Relaxed structures: bilayer CrBr3

The layers stand free in vacuum.

One layer alone (6 Br and 2 Cr atoms), relaxed in r2SCAN+rVV10:
8
Lattice="6.3282 0 0 -3.1641 5.4804 0 0 0 25.92" pbc="T T F"
Br 2.233 0.001 14.589
Br 5.211 1.933 14.589
Br 2.048 3.546 14.589
Cr 3.164 1.827 16.026
Cr 0 3.654 16.024
Br 1.117 1.935 17.462
Br -2.046 3.546 17.462
Br 0.93 5.48 17.462
